Relaxed structures: LaIr2SnSb

In LaIr2SnSb, one Sn atom in 6 was replaced by Ga, Ge or In. All runs used one cell of 30 atoms, in which the atoms and the lattice relaxed.

LaIr2SnSb (Cmme), relaxed in r2SCAN:
{"group": "Cmme", "cell": {"a": 6.267, "b": 6.272, "c": 11.035}, "sites": [["Ir", "4a", 0.25, 0, 0], ["Ir", "4g", 0, 0.25, 0.3648], ["La", "4g", 0, 0.25, 0.7485], ["Sb", "4g", 0, 0.25, 0.1332], ["Sn", "4b", 0.25, 0, 0.5]]}

LaIr2SnSb (Cmme), relaxed in PBEsol:
{"group": "Cmme", "cell": {"a": 6.213, "b": 6.217, "c": 11.005}, "sites": [["Ir", "4a", 0.25, 0, 0], ["Ir", "4g", 0, 0.25, 0.3643], ["La", "4g", 0, 0.25, 0.749], ["Sb", "4g", 0, 0.25, 0.1336], ["Sn", "4b", 0.25, 0, 0.5]]}

LaIr2SnSb (Cmme), relaxed in HSE06:
{"group": "Cmme", "cell": {"a": 6.228, "b": 6.232, "c": 11.02}, "sites": [["Ir", "4a", 0.25, 0, 0], ["Ir", "4g", 0, 0.25, 0.3647], ["La", "4g", 0, 0.25, 0.7481], ["Sb", "4g", 0, 0.25, 0.1338], ["Sn", "4b", 0.25, 0, 0.5]]}

Ga substituting for Sn in LaIr2SnSb (Cmme), 1 in 6, relaxed in r2SCAN:
{"group": "C222", "cell": {"a": 6.241, "b": 18.701, "c": 11.028}, "sites": [["Ga", "2d", 0, 0, 0.5], ["Ir", "2a", 0, 0, 0], ["Ir", "2b", 0, 0.5, 0], ["Ir", "4g", 0, 0.1662, 0], ["Ir", "4g", 0, 0.3335, 0], ["Ir", "4k", 0.25, 0.25, 0.6346], ["Ir", "8l", 0.2415, 0.0802, 0.3661], ["La", "4k", 0.25, 0.25, 0.2527], ["La", "8l", 0.2471, 0.0825, 0.7446], ["Sb", "4k", 0.25, 0.25, 0.8664], ["Sb", "8l", 0.2493, 0.4166, 0.1341], ["Sn", "2c", 0, 0.5, 0.5], ["Sn", "4h", 0, 0.1652, 0.5], ["Sn", "4h", 0, 0.3346, 0.5]]}

Ga substituting for Sn in LaIr2SnSb (Cmme), 1 in 6, relaxed in PBEsol:
{"group": "C222", "cell": {"a": 6.187, "b": 18.535, "c": 10.998}, "sites": [["Ga", "2d", 0, 0, 0.5], ["Ir", "2a", 0, 0, 0], ["Ir", "2b", 0, 0.5, 0], ["Ir", "4g", 0, 0.1662, 0], ["Ir", "4g", 0, 0.3336, 0], ["Ir", "4k", 0.25, 0.25, 0.635], ["Ir", "8l", 0.2409, 0.0799, 0.3657], ["La", "4k", 0.25, 0.25, 0.2522], ["La", "8l", 0.2476, 0.0827, 0.7449], ["Sb", "4k", 0.25, 0.25, 0.866], ["Sb", "8l", 0.2493, 0.4166, 0.1347], ["Sn", "2c", 0, 0.5, 0.5], ["Sn", "4h", 0, 0.1652, 0.5], ["Sn", "4h", 0, 0.3348, 0.5]]}

Ga substituting for Sn in LaIr2SnSb (Cmme), 1 in 6, relaxed in HSE06:
{"group": "C222", "cell": {"a": 6.207, "b": 18.591, "c": 11.006}, "sites": [["Ga", "2d", 0, 0, 0.5], ["Ir", "2a", 0, 0, 0], ["Ir", "2b", 0, 0.5, 0], ["Ir", "4g", 0, 0.1664, 0], ["Ir", "4g", 0, 0.3336, 0], ["Ir", "4k", 0.25, 0.25, 0.6347], ["Ir", "8l", 0.2422, 0.0805, 0.3658], ["La", "4k", 0.25, 0.25, 0.2528], ["La", "8l", 0.2481, 0.0827, 0.745], ["Sb", "4k", 0.25, 0.25, 0.866], ["Sb", "8l", 0.2497, 0.4166, 0.1345], ["Sn", "2c", 0, 0.5, 0.5], ["Sn", "4h", 0, 0.1652, 0.5], ["Sn", "4h", 0, 0.3345, 0.5]]}

Ge substituting for Sn in LaIr2SnSb (Cmme), 1 in 6, relaxed in r2SCAN:
{"group": "C222", "cell": {"a": 6.255, "b": 18.808, "c": 10.94}, "sites": [["Ge", "2d", 0, 0, 0.5], ["Ir", "2a", 0, 0, 0], ["Ir", "2b", 0, 0.5, 0], ["Ir", "4g", 0, 0.1654, 0], ["Ir", "4g", 0, 0.334, 0], ["Ir", "4k", 0.25, 0.25, 0.6344], ["Ir", "8l", 0.237, 0.0793, 0.3699], ["La", "4k", 0.25, 0.25, 0.2513], ["La", "8l", 0.2466, 0.0828, 0.7446], ["Sb", "4k", 0.25, 0.25, 0.8675], ["Sb", "8l", 0.2484, 0.4168, 0.1355], ["Sn", "2c", 0, 0.5, 0.5], ["Sn", "4h", 0, 0.1671, 0.5], ["Sn", "4h", 0, 0.3352, 0.5]]}

Ge substituting for Sn in LaIr2SnSb (Cmme), 1 in 6, relaxed in PBEsol:
{"group": "C222", "cell": {"a": 6.201, "b": 18.641, "c": 10.913}, "sites": [["Ge", "2d", 0, 0, 0.5], ["Ir", "2a", 0, 0, 0], ["Ir", "2b", 0, 0.5, 0], ["Ir", "4g", 0, 0.1653, 0], ["Ir", "4g", 0, 0.3341, 0], ["Ir", "4k", 0.25, 0.25, 0.635], ["Ir", "8l", 0.2365, 0.0791, 0.3695], ["La", "4k", 0.25, 0.25, 0.2505], ["La", "8l", 0.2473, 0.0831, 0.7452], ["Sb", "4k", 0.25, 0.25, 0.8673], ["Sb", "8l", 0.2484, 0.4168, 0.1361], ["Sn", "2c", 0, 0.5, 0.5], ["Sn", "4h", 0, 0.1671, 0.5], ["Sn", "4h", 0, 0.3352, 0.5]]}

Ge substituting for Sn in LaIr2SnSb (Cmme), 1 in 6, relaxed in HSE06:
{"group": "C222", "cell": {"a": 6.216, "b": 18.681, "c": 10.931}, "sites": [["Ge", "2d", 0, 0, 0.5], ["Ir", "2a", 0, 0, 0], ["Ir", "2b", 0, 0.5, 0], ["Ir", "4g", 0, 0.1656, 0], ["Ir", "4g", 0, 0.334, 0], ["Ir", "4k", 0.25, 0.25, 0.6345], ["Ir", "8l", 0.2374, 0.0794, 0.3696], ["La", "4k", 0.25, 0.25, 0.2516], ["La", "8l", 0.2478, 0.083, 0.7443], ["Sb", "4k", 0.25, 0.25, 0.8668], ["Sb", "8l", 0.2489, 0.4167, 0.136], ["Sn", "2c", 0, 0.5, 0.5], ["Sn", "4h", 0, 0.167, 0.5], ["Sn", "4h", 0, 0.3351, 0.5]]}

In substituting for Sn in LaIr2SnSb (Cmme), 1 in 6, relaxed in r2SCAN:
{"group": "C222", "cell": {"a": 6.249, "b": 18.726, "c": 11.115}, "sites": [["In", "2d", 0, 0, 0.5], ["Ir", "2a", 0, 0, 0], ["Ir", "2b", 0, 0.5, 0], ["Ir", "4g", 0, 0.1672, 0], ["Ir", "4g", 0, 0.333, 0], ["Ir", "4k", 0.25, 0.25, 0.6357], ["Ir", "8l", 0.246, 0.4157, 0.3615], ["La", "4k", 0.25, 0.25, 0.2527], ["La", "8l", 0.2496, 0.417, 0.7479], ["Sb", "4k", 0.25, 0.25, 0.8662], ["Sb", "8l", 0.2495, 0.0835, 0.1321], ["Sn", "2c", 0, 0.5, 0.5], ["Sn", "4h", 0, 0.1652, 0.5], ["Sn", "4h", 0, 0.3328, 0.5]]}

In substituting for Sn in LaIr2SnSb (Cmme), 1 in 6, relaxed in PBEsol:
{"group": "C222", "cell": {"a": 6.194, "b": 18.557, "c": 11.089}, "sites": [["In", "2d", 0, 0, 0.5], ["Ir", "2a", 0, 0, 0], ["Ir", "2b", 0, 0.5, 0], ["Ir", "4g", 0, 0.1673, 0], ["Ir", "4g", 0, 0.3329, 0], ["Ir", "4k", 0.25, 0.25, 0.6361], ["Ir", "8l", 0.2461, 0.4158, 0.361], ["La", "4k", 0.25, 0.25, 0.2525], ["La", "8l", 0.2497, 0.417, 0.7481], ["Sb", "4k", 0.25, 0.25, 0.8656], ["Sb", "8l", 0.2495, 0.0835, 0.1325], ["Sn", "2c", 0, 0.5, 0.5], ["Sn", "4h", 0, 0.1651, 0.5], ["Sn", "4h", 0, 0.3329, 0.5]]}

In substituting for Sn in LaIr2SnSb (Cmme), 1 in 6, relaxed in HSE06:
{"group": "C222", "cell": {"a": 6.213, "b": 18.614, "c": 11.094}, "sites": [["In", "2d", 0, 0, 0.5], ["Ir", "2a", 0, 0, 0], ["Ir", "2b", 0, 0.5, 0], ["Ir", "4g", 0, 0.167, 0], ["Ir", "4g", 0, 0.3332, 0], ["Ir", "4k", 0.25, 0.25, 0.6363], ["Ir", "8l", 0.246, 0.4156, 0.3615], ["La", "4k", 0.25, 0.25, 0.2524], ["La", "8l", 0.2497, 0.4169, 0.7479], ["Sb", "4k", 0.25, 0.25, 0.8661], ["Sb", "8l", 0.2496, 0.0834, 0.1328], ["Sn", "2c", 0, 0.5, 0.5], ["Sn", "4h", 0, 0.1654, 0.5], ["Sn", "4h", 0, 0.3327, 0.5]]}
